Relaxed crystal structures

SiO2 (C2/c), relaxed in r2SCAN:
{"group": "I2/a", "cell": {"a": 8.711, "b": 4.868, "c": 10.741, "beta": 90.32}, "sites": [["Si", "4e", 0.25, 0.9684, 0], ["Si", "8f", 0.0131, 0.2518, 0.1667], ["O", "8f", 0.9748, 0.0667, 0.288], ["O", "8f", 0.174, 0.1608, 0.1057], ["O", "8f", 0.8782, 0.2247, 0.0641]]}

Si12O23 (P2), relaxed in r2SCAN:
{"group": "P2", "cell": {"a": 8.602, "b": 9.742, "c": 10.663, "beta": 89.08}, "sites": [["Si", "1a", 0, 0.005, 0], ["Si", "1a", 0, 0.4507, 0], ["Si", "1c", 0.5, 0.0061, 0], ["Si", "1c", 0.5, 0.4984, 0], ["Si", "1d", 0.5, 0.2081, 0.5], ["Si", "1d", 0.5, 0.7288, 0.5], ["Si", "1b", 0, 0.2496, 0.5], ["Si", "1b", 0, 0.7507, 0.5], ["Si", "2e", 0.7911, 0.1058, 0.1438], ["Si", "2e", 0.7626, 0.5998, 0.1667], ["Si", "2e", 0.7423, 0.8624, 0.8334], ["Si", "2e", 0.7353, 0.3516, 0.8303], ["Si", "2e", 0.2602, 0.3474, 0.6724], ["Si", "2e", 0.2533, 0.8593, 0.6726], ["Si", "2e", 0.2373, 0.1017, 0.338], ["Si", "2e", 0.2388, 0.6103, 0.3289], ["O", "2e", 0.7548, 0.0102, 0.267], ["O", "2e", 0.7162, 0.5049, 0.2856], ["O", "2e", 0.7744, 0.9436, 0.7031], ["O", "2e", 0.7738, 0.4508, 0.712], ["O", "2e", 0.2015, 0.2601, 0.7949], ["O", "2e", 0.2172, 0.755, 0.787], ["O", "2e", 0.2825, 0.1951, 0.217], ["O", "2e", 0.2659, 0.7011, 0.2022], ["O", "2e", 0.9246, 0.5482, 0.1062], ["O", "2e", 0.5767, 0.9077, 0.8934], ["O", "2e", 0.5738, 0.4, 0.8934], ["O", "2e", 0.4257, 0.2981, 0.6134], ["O", "2e", 0.4191, 0.8254, 0.6063], ["O", "2e", 0.0716, 0.1524, 0.3914], ["O", "2e", 0.0764, 0.6527, 0.3943], ["O", "2e", 0.6355, 0.1009, 0.0578], ["O", "2e", 0.6294, 0.5948, 0.0622], ["O", "2e", 0.8833, 0.8998, 0.9257], ["O", "2e", 0.8719, 0.3547, 0.9335], ["O", "2e", 0.1318, 0.343, 0.5632], ["O", "2e", 0.1246, 0.8488, 0.5655], ["O", "2e", 0.3661, 0.112, 0.4445], ["O", "2e", 0.3763, 0.632, 0.4288]]}

Gd8Si8O27 (P1), relaxed in r2SCAN:
{"group": "P1", "cell": {"a": 6.691, "b": 6.7, "c": 11.982, "alpha": 92.66, "beta": 88.35, "gamma": 89.05}, "sites": [["Gd", "1a", 0.9479, 0.331, 0.1166], ["Gd", "1a", 0.8953, 0.0891, 0.3639], ["Gd", "1a", 0.3705, 0.7699, 0.3708], ["Gd", "1a", 0.6788, 0.8301, 0.1099], ["Gd", "1a", 0.0636, 0.6852, 0.8799], ["Gd", "1a", 0.1401, 0.9461, 0.6366], ["Gd", "1a", 0.661, 0.273, 0.6237], ["Gd", "1a", 0.3583, 0.1945, 0.8996], ["Si", "1a", 0.1584, 0.8533, 0.1163], ["Si", "1a", 0.4885, 0.3303, 0.1884], ["Si", "1a", 0.3966, 0.2806, 0.3849], ["Si", "1a", 0.1742, 0.4054, 0.6017], ["Si", "1a", 0.8603, 0.1647, 0.8796], ["Si", "1a", 0.5269, 0.6942, 0.828], ["Si", "1a", 0.6461, 0.7576, 0.5944], ["Si", "1a", 0.8631, 0.6271, 0.3839], ["O", "1a", 0.6424, 0.4931, 0.1396], ["O", "1a", 0.6338, 0.1366, 0.211], ["O", "1a", 0.3077, 0.295, 0.1029], ["O", "1a", 0.5985, 0.1973, 0.4419], ["O", "1a", 0.2457, 0.0938, 0.381], ["O", "1a", 0.3033, 0.4534, 0.4826], ["O", "1a", 0.3178, 0.2551, 0.6703], ["O", "1a", 0.9928, 0.2584, 0.5648], ["O", "1a", 0.1045, 0.6061, 0.6729], ["O", "1a", 0.2357, 0.9261, -0.0035], ["O", "1a", 0.3472, 0.7875, 0.187], ["O", "1a", 1.0066, 0.6701, 0.0811], ["O", "1a", 0.0063, 0.0101, 0.1851], ["O", "1a", 0.3711, 0.5325, 0.8734], ["O", "1a", 0.3983, 0.8893, 0.793], ["O", "1a", 0.7086, 0.7233, 0.912], ["O", "1a", 0.6266, 0.6129, 0.7017], ["O", "1a", 0.4349, 0.8393, 0.5531], ["O", "1a", 0.7938, 0.9406, 0.6067], ["O", "1a", 0.7304, 0.5831, 0.5004], ["O", "1a", 0.7149, 0.7769, 0.3184], ["O", "1a", 0.0416, 0.7753, 0.4227], ["O", "1a", 0.9364, 0.4246, 0.3167], ["O", "1a", 0.7635, 0.1031, 0.9983], ["O", "1a", 0.6764, 0.2389, 0.8075], ["O", "1a", 0.0195, 0.3404, 0.9162], ["O", "1a", 1.003, 1.0004, 0.8101]]}

Gd16Si8O39 (P1), relaxed in r2SCAN:
{"group": "P1", "cell": {"a": 9.53, "b": 9.782, "c": 9.769, "alpha": 93.1, "beta": 73.63, "gamma": 73.26}, "sites": [["Gd", "1a", 0.1145, 0.2239, 0.0779], ["Gd", "1a", 0.1153, 0.7268, 0.5726], ["Gd", "1a", 0.1148, 0.5724, 0.2295], ["Gd", "1a", 0.1184, 0.0767, 0.7269], ["Gd", "1a", 0.8898, 0.7704, 0.9291], ["Gd", "1a", 0.8887, 0.2724, 0.427], ["Gd", "1a", 0.8847, 0.4124, 0.7847], ["Gd", "1a", 0.8885, 0.9229, 0.2781], ["Gd", "1a", 0.5237, 0.1664, 0.5487], ["Gd", "1a", 0.5257, 0.6632, 0.0469], ["Gd", "1a", 0.5265, 0.0394, 0.1708], ["Gd", "1a", 0.5241, 0.539, 0.6729], ["Gd", "1a", 0.4817, 0.829, 0.4617], ["Gd", "1a", 0.4698, 0.331, 0.9609], ["Gd", "1a", 0.4771, 0.9537, 0.8376], ["Gd", "1a", 0.4778, 0.4542, 0.3368], ["Si", "1a", 0.1881, 0.4359, 0.8416], ["Si", "1a", 0.205, 0.9203, 0.3391], ["Si", "1a", 0.2038, 0.3328, 0.427], ["Si", "1a", 0.2024, 0.831, 0.9245], ["Si", "1a", 0.7992, 0.5751, 0.1695], ["Si", "1a", 0.7986, 0.0733, 0.6679], ["Si", "1a", 0.8064, 0.6561, 0.5881], ["Si", "1a", 0.798, 0.1615, 0.0813], ["O", "1a", 0.2033, 0.4282, 0.0116], ["O", "1a", 0.2086, 0.9314, 0.507], ["O", "1a", 0.2092, 0.4998, 0.4395], ["O", "1a", 0.2037, -0.0006, 0.9325], ["O", "1a", 0.7971, 0.5636, 1.0013], ["O", "1a", 0.7948, 0.0635, 0.5002], ["O", "1a", 0.7963, 0.4912, 0.5758], ["O", "1a", 0.7967, 0.993, 0.0686], ["O", "1a", 0.1348, 0.2869, 0.8346], ["O", "1a", 0.1349, 0.7875, 0.3333], ["O", "1a", 0.1339, 0.3282, 0.2938], ["O", "1a", 0.1332, 0.8153, 0.7923], ["O", "1a", 0.8683, 0.7081, 0.1774], ["O", "1a", 0.8707, 0.2042, 0.673], ["O", "1a", 0.8883, 0.6532, 0.7159], ["O", "1a", 0.8669, 0.1668, 0.2151], ["O", "1a", 0.3804, 0.3828, 0.7505], ["O", "1a", 0.3877, 0.8769, 0.2463], ["O", "1a", 0.387, 0.2386, 0.3835], ["O", "1a", 0.386, 0.7401, 0.8844], ["O", "1a", 0.616, 0.6181, 0.2613], ["O", "1a", 0.6153, 0.1184, 0.7616], ["O", "1a", 0.6243, 0.7543, 0.631], ["O", "1a", 0.6148, 0.2539, 0.1238], ["O", "1a", 0.0959, 0.0579, 0.2979], ["O", "1a", 0.0971, 0.2893, 0.5643], ["O", "1a", 0.0948, 0.7923, 0.0643], ["O", "1a", 0.9042, 0.4362, 0.2127], ["O", "1a", 0.9039, 0.9331, 0.7092], ["O", "1a", 0.9129, 0.6984, 0.4498], ["O", "1a", 0.9047, 0.2047, 0.9438], ["O", "1a", 0.3873, 0.0186, 0.6477], ["O", "1a", 0.3839, 0.5218, 0.1495], ["O", "1a", 0.3838, 0.1391, 0.0279], ["O", "1a", 0.3878, 0.6431, 0.5262], ["O", "1a", 0.6184, 0.9739, 0.3595], ["O", "1a", 0.6162, 0.4719, 0.8621], ["O", "1a", 0.6203, 0.8504, 0.9792], ["O", "1a", 0.6174, 0.3527, 0.4819]]}

Gd8Si4O19 (P1), relaxed in r2SCAN:
{"group": "P1", "cell": {"a": 9.495, "b": 9.767, "c": 9.788, "alpha": 93.54, "beta": 73.76, "gamma": 73.45}, "sites": [["Gd", "1a", 0.1145, 0.2239, 0.0779], ["Gd", "1a", 0.1173, 0.7321, 0.5737], ["Gd", "1a", 0.1167, 0.5733, 0.2316], ["Gd", "1a", 0.1184, 0.0782, 0.7255], ["Gd", "1a", 0.8983, 0.7737, 0.9318], ["Gd", "1a", 0.8891, 0.2765, 0.4289], ["Gd", "1a", 0.8869, 0.4182, 0.7844], ["Gd", "1a", 0.8909, 0.9264, 0.2782], ["Gd", "1a", 0.5231, 0.171, 0.5505], ["Gd", "1a", 0.5258, 0.668, 0.0475], ["Gd", "1a", 0.5264, 0.0419, 0.1715], ["Gd", "1a", 0.5217, 0.5456, 0.6767], ["Gd", "1a", 0.4835, 0.8325, 0.4626], ["Gd", "1a", 0.4709, 0.3335, 0.9613], ["Gd", "1a", 0.4852, 0.9528, 0.8358], ["Gd", "1a", 0.4808, 0.4578, 0.337], ["Si", "1a", 0.1886, 0.4376, 0.8441], ["Si", "1a", 0.2065, 0.9231, 0.3377], ["Si", "1a", 0.2056, 0.3365, 0.4269], ["Si", "1a", 0.202, 0.8612, 0.9293], ["Si", "1a", 0.8021, 0.5777, 0.1694], ["Si", "1a", 0.7997, 0.0782, 0.6682], ["Si", "1a", 0.8091, 0.6592, 0.5897], ["Si", "1a", 0.7993, 0.1629, 0.0836], ["O", "1a", 0.2042, 0.4292, 0.0132], ["O", "1a", 0.2108, 0.9353, 0.505], ["O", "1a", 0.2116, 0.5036, 0.4396], ["O", "1a", 0.7991, 0.5663, 0.002], ["O", "1a", 0.7952, 0.0694, 0.5012], ["O", "1a", 0.7967, 0.4947, 0.579], ["O", "1a", 0.7945, 0.9958, 0.0724], ["O", "1a", 0.1366, 0.2873, 0.8356], ["O", "1a", 0.1355, 0.7905, 0.3322], ["O", "1a", 0.1357, 0.3304, 0.2937], ["O", "1a", 0.1372, 0.8313, 0.7921], ["O", "1a", 0.8751, 0.7088, 0.1772], ["O", "1a", 0.8728, 0.2087, 0.6758], ["O", "1a", 0.8916, 0.6574, 0.7171], ["O", "1a", 0.8652, 0.171, 0.219], ["O", "1a", 0.3804, 0.3867, 0.7522], ["O", "1a", 0.3895, 0.8791, 0.2455], ["O", "1a", 0.389, 0.2419, 0.3834], ["O", "1a", 0.3855, 0.7517, 0.8884], ["O", "1a", 0.6188, 0.6225, 0.2625], ["O", "1a", 0.6167, 0.1237, 0.7628], ["O", "1a", 0.6269, 0.7578, 0.6312], ["O", "1a", 0.6169, 0.2574, 0.1218], ["O", "1a", 0.0972, 0.061, 0.2976], ["O", "1a", 0.0983, 0.2944, 0.5641], ["O", "1a", 0.0913, 0.8078, 0.0606], ["O", "1a", 0.906, 0.4378, 0.2122], ["O", "1a", 0.9056, 0.9372, 0.7069], ["O", "1a", 0.9156, 0.6997, 0.4511], ["O", "1a", 0.9132, 0.2001, 0.9474], ["O", "1a", 0.3878, 0.0215, 0.6513], ["O", "1a", 0.3856, 0.5244, 0.1505], ["O", "1a", 0.3814, 0.1381, 0.0261], ["O", "1a", 0.389, 0.6472, 0.5269], ["O", "1a", 0.6184, 0.9775, 0.3605], ["O", "1a", 0.6159, 0.4757, 0.8629], ["O", "1a", 0.6247, 0.8528, 0.9803], ["O", "1a", 0.6169, 0.3577, 0.4847]]}

Gd8Si4O19 (P21), relaxed in r2SCAN:
{"group": "P2_1", "cell": {"a": 9.082, "b": 7.119, "c": 13.417, "beta": 107.89}, "sites": [["Gd", "2a", 0.1162, 0.1551, 0.0836], ["Gd", "2a", 0.1126, 0.3516, 0.3325], ["Gd", "2a", 0.1137, 0.146, 0.5811], ["Gd", "2a", 0.1147, 0.3477, 0.8327], ["Gd", "2a", 0.5201, 0.6222, 0.9923], ["Gd", "2a", 0.5204, 0.8708, 0.2406], ["Gd", "2a", 0.5244, 0.6213, 0.493], ["Gd", "2a", 0.5284, 0.8758, 0.7446], ["Si", "2a", 0.1817, 0.5962, 0.1035], ["Si", "2a", 0.2014, 0.9071, 0.3536], ["Si", "2a", 0.2036, 0.5818, 0.6061], ["Si", "2a", 0.2025, 0.9135, 0.8549], ["O", "2a", 0.2026, 0.4224, 0.1946], ["O", "2a", 0.2029, 0.0692, 0.4416], ["O", "2a", 0.2066, 0.426, 0.6975], ["O", "2a", 0.2064, 0.0694, 0.9465], ["O", "2a", 0.1137, 0.4511, 0.9978], ["O", "2a", 0.13, 0.0205, 0.2441], ["O", "2a", 0.1337, 0.4531, 0.502], ["O", "2a", 0.133, 0.0402, 0.7504], ["O", "2a", 0.3736, 0.6343, 0.1244], ["O", "2a", 0.3855, 0.8591, 0.3788], ["O", "2a", 0.3869, 0.6335, 0.6298], ["O", "2a", 0.3863, 0.8636, 0.8787], ["O", "2a", 0.0966, 0.727, 0.3529], ["O", "2a", 0.095, 0.7608, 0.5994], ["O", "2a", 0.0956, 0.733, 0.8486], ["O", "2a", 0.3835, 0.375, 0.9012], ["O", "2a", 0.3855, 0.1186, 0.1506], ["O", "2a", 0.3829, 0.3772, 0.4007], ["O", "2a", 0.384, 0.118, 0.6503]]}

Gd16Si8O37 (P1), relaxed in r2SCAN:
{"group": "P1", "cell": {"a": 9.421, "b": 9.817, "c": 9.799, "alpha": 94.13, "beta": 74, "gamma": 73.56}, "sites": [["Gd", "1a", 0.1145, 0.2239, 0.0779], ["Gd", "1a", 0.1145, 0.7302, 0.5638], ["Gd", "1a", 0.1156, 0.5827, 0.2191], ["Gd", "1a", 0.114, 0.0711, 0.7268], ["Gd", "1a", 0.8894, 0.7703, 0.9294], ["Gd", "1a", 0.8854, 0.2702, 0.4311], ["Gd", "1a", 0.8838, 0.4254, 0.7738], ["Gd", "1a", 0.8858, 0.9289, 0.2711], ["Gd", "1a", 0.515, 0.1706, 0.5454], ["Gd", "1a", 0.5289, 0.6665, 0.044], ["Gd", "1a", 0.5303, 0.0447, 0.1651], ["Gd", "1a", 0.5159, 0.5425, 0.6697], ["Gd", "1a", 0.4863, 0.8279, 0.4527], ["Gd", "1a", 0.4729, 0.3319, 0.9551], ["Gd", "1a", 0.4777, 0.9551, 0.8324], ["Gd", "1a", 0.4844, 0.453, 0.3256], ["Si", "1a", 0.1795, 0.432, 0.841], ["Si", "1a", 0.2063, 0.9246, 0.3343], ["Si", "1a", 0.1961, 0.3418, 0.4164], ["Si", "1a", 0.2035, 0.8312, 0.9197], ["Si", "1a", 0.8146, 0.5611, 0.1609], ["Si", "1a", 0.7976, 0.077, 0.6653], ["Si", "1a", 0.8046, 0.6595, 0.5813], ["Si", "1a", 0.8127, 0.1658, 0.0619], ["O", "1a", 0.2025, 0.4245, 0.007], ["O", "1a", 0.2096, 0.9344, 0.5018], ["O", "1a", 0.2113, 0.5045, 0.4265], ["O", "1a", 0.2011, 0.0004, 0.9292], ["O", "1a", 0.7965, 0.5705, 0.9925], ["O", "1a", 0.7951, 0.0699, 0.4977], ["O", "1a", 0.7898, 0.4963, 0.5699], ["O", "1a", 0.8016, 0.995, 0.0703], ["O", "1a", 0.1138, 0.2864, 0.8382], ["O", "1a", 0.1312, 0.795, 0.3274], ["O", "1a", 0.1098, 0.3442, 0.2915], ["O", "1a", 0.1344, 0.8119, 0.7873], ["O", "1a", 0.8674, 0.7106, 0.1728], ["O", "1a", 0.8712, 0.2068, 0.6802], ["O", "1a", 0.8887, 0.6582, 0.7082], ["O", "1a", 0.8677, 0.1822, 0.2102], ["O", "1a", 0.3713, 0.3794, 0.7448], ["O", "1a", 0.3903, 0.8782, 0.2411], ["O", "1a", 0.3789, 0.241, 0.3713], ["O", "1a", 0.3886, 0.7428, 0.8788], ["O", "1a", 0.622, 0.6139, 0.253], ["O", "1a", 0.6133, 0.1205, 0.7567], ["O", "1a", 0.6221, 0.7594, 0.6253], ["O", "1a", 0.6188, 0.2535, 0.1136], ["O", "1a", 0.0991, 0.0633, 0.2941], ["O", "1a", 0.0894, 0.3019, 0.555], ["O", "1a", 0.0982, 0.791, 0.0586], ["O", "1a", 0.9076, 0.938, 0.7019], ["O", "1a", 0.9134, 0.699, 0.4442], ["O", "1a", 0.3835, 0.0211, 0.6452], ["O", "1a", 0.3857, 0.5244, 0.1417], ["O", "1a", 0.3825, 0.1418, 0.0247], ["O", "1a", 0.3884, 0.6457, 0.5183], ["O", "1a", 0.6162, 0.9797, 0.3569], ["O", "1a", 0.6138, 0.4746, 0.8541], ["O", "1a", 0.6212, 0.8549, 0.9732], ["O", "1a", 0.6119, 0.3534, 0.4807]]}

Gd8Si4O19 (P21), relaxed in r2SCAN:
{"group": "P2_1", "cell": {"a": 9.146, "b": 6.976, "c": 13.458, "beta": 107.54}, "sites": [["Gd", "2a", 0.1175, 0.1437, 0.0842], ["Gd", "2a", 0.1141, 0.3596, 0.3321], ["Gd", "2a", 0.1146, 0.146, 0.5831], ["Gd", "2a", 0.1167, 0.3563, 0.8358], ["Gd", "2a", 0.5235, 0.6259, 0.9926], ["Gd", "2a", 0.5251, 0.8773, 0.2419], ["Gd", "2a", 0.5276, 0.6259, 0.4927], ["Gd", "2a", 0.5334, 0.8821, 0.7456], ["Si", "2a", 0.1905, 0.5776, 0.0862], ["Si", "2a", 0.2021, 0.9111, 0.355], ["Si", "2a", 0.2032, 0.5898, 0.6061], ["Si", "2a", 0.2042, 0.9107, 0.8563], ["O", "2a", 0.1944, 0.4325, 0.1885], ["O", "2a", 0.2035, 0.0703, 0.4454], ["O", "2a", 0.2037, 0.4321, 0.6977], ["O", "2a", 0.2086, 0.0691, 0.9481], ["O", "2a", 0.0796, 0.7675, 0.0839], ["O", "2a", 0.1329, 0.0374, 0.25], ["O", "2a", 0.1363, 0.4575, 0.5031], ["O", "2a", 0.1319, 0.0415, 0.7536], ["O", "2a", 0.3767, 0.6449, 0.126], ["O", "2a", 0.3854, 0.8637, 0.3792], ["O", "2a", 0.3858, 0.6409, 0.6303], ["O", "2a", 0.3873, 0.8661, 0.8778], ["O", "2a", 0.0979, 0.7261, 0.3505], ["O", "2a", 0.0957, 0.7729, 0.5993], ["O", "2a", 0.1036, 0.7214, 0.8528], ["O", "2a", 0.3817, 0.3807, 0.9005], ["O", "2a", 0.3835, 0.1216, 0.1507], ["O", "2a", 0.3807, 0.3835, 0.3988], ["O", "2a", 0.3831, 0.1209, 0.6509]]}
